Relaxed structures: SnB2TiO6

In SnB2TiO6, every O atom was replaced by S or Se. Each began in the structure of SnB2TiO6, and the atoms and the lattice relaxed within its symmetry.

SnB2TiO6 (R-3), relaxed in SOGGA (VASP):
{"group": "R-3", "cell": {"a": 4.894, "c": 15.86}, "sites": [["B", "6c", 0, 0, 0.2633], ["O", "18f", 0.0253, 0.4214, 0.4055], ["Sn", "3b", 0, 0, 0.5], ["Ti", "3a", 0, 0, 0]]}

SnB2TiO6 (R-3), relaxed in WC (Quantum ESPRESSO):
{"group": "R-3", "cell": {"a": 4.896, "c": 15.957}, "sites": [["B", "6c", 0, 0, 0.2636], ["O", "18f", 0.0258, 0.4217, 0.4053], ["Sn", "3b", 0, 0, 0.5], ["Ti", "3a", 0, 0, 0]]}

SnB2TiO6 (R-3), relaxed in revTPSS (VASP):
{"group": "R-3", "cell": {"a": 4.929, "c": 15.988}, "sites": [["B", "6c", 0, 0, 0.2633], ["O", "18f", 0.0265, 0.4229, 0.4057], ["Sn", "3b", 0, 0, 0.5], ["Ti", "3a", 0, 0, 0]]}

SnB2TiO6 (R-3), relaxed in HISS (our DFT code):
{"group": "R-3", "cell": {"a": 4.866, "c": 16.179}, "sites": [["B", "6c", 0, 0, 0.2653], ["O", "18f", 0.0262, 0.6025, 0.4036], ["Sn", "3b", 0, 0, 0.5], ["Ti", "3a", 0, 0, 0]]}

SnB2TiS6 (R-3), relaxed in PBEsol (our DFT code):
{"group": "R-3", "cell": {"a": 5.975, "c": 18.943}, "sites": [["B", "6c", 0, 0, 0.2624], ["S", "18f", 0.0135, 0.6292, 0.4092], ["Sn", "3b", 0, 0, 0.5], ["Ti", "3a", 0, 0, 0]]}

SnB2TiS6 (R-3), relaxed in r2SCAN (our DFT code):
{"group": "R-3", "cell": {"a": 6.006, "c": 19.35}, "sites": [["B", "6c", 0, 0, 0.2629], ["S", "18f", 0.0152, 0.6302, 0.4086], ["Sn", "3b", 0, 0, 0.5], ["Ti", "3a", 0, 0, 0]]}

SnB2TiSe6 (R-3), relaxed in PBEsol (our DFT code):
{"group": "R-3", "cell": {"a": 6.324, "c": 19.639}, "sites": [["B", "6c", 0, 0, 0.2626], ["Se", "18f", 0.0094, 0.6299, 0.4102], ["Sn", "3b", 0, 0, 0.5], ["Ti", "3a", 0, 0, 0]]}

SnB2TiSe6 (R-3), relaxed in r2SCAN (our DFT code):
{"group": "R-3", "cell": {"a": 6.352, "c": 20.132}, "sites": [["B", "6c", 0, 0, 0.2628], ["Se", "18f", 0.011, 0.3793, 0.4095], ["Sn", "3b", 0, 0, 0.5], ["Ti", "3a", 0, 0, 0]]}

SnB2TiSe6 (R-3), relaxed in SOGGA (VASP):
{"group": "R-3", "cell": {"a": 6.309, "c": 19.449}, "sites": [["B", "6c", 0, 0, 0.2624], ["Se", "18f", 0.009, 0.6306, 0.4105], ["Sn", "3b", 0, 0, 0.5], ["Ti", "3a", 0, 0, 0]]}

SnB2TiSe6 (R-3), relaxed in WC (Quantum ESPRESSO):
{"group": "R-3", "cell": {"a": 6.329, "c": 19.601}, "sites": [["B", "6c", 0, 0, 0.2625], ["Se", "18f", 0.0094, 0.6296, 0.4104], ["Sn", "3b", 0, 0, 0.5], ["Ti", "3a", 0, 0, 0]]}

SnB2TiSe6 (R-3), relaxed in revTPSS (VASP):
{"group": "R-3", "cell": {"a": 6.358, "c": 20.022}, "sites": [["B", "6c", 0, 0, 0.2634], ["Se", "18f", 0.0108, 0.6322, 0.4093], ["Sn", "3b", 0, 0, 0.5], ["Ti", "3a", 0, 0, 0]]}

SnB2TiSe6 (R-3), relaxed in HISS (our DFT code):
{"group": "R-3", "cell": {"a": 6.295, "c": 20.307}, "sites": [["B", "6c", 0, 0, 0.2647], ["Se", "18f", 0.0105, 0.6327, 0.4084], ["Sn", "3b", 0, 0, 0.5], ["Ti", "3a", 0, 0, 0]]}
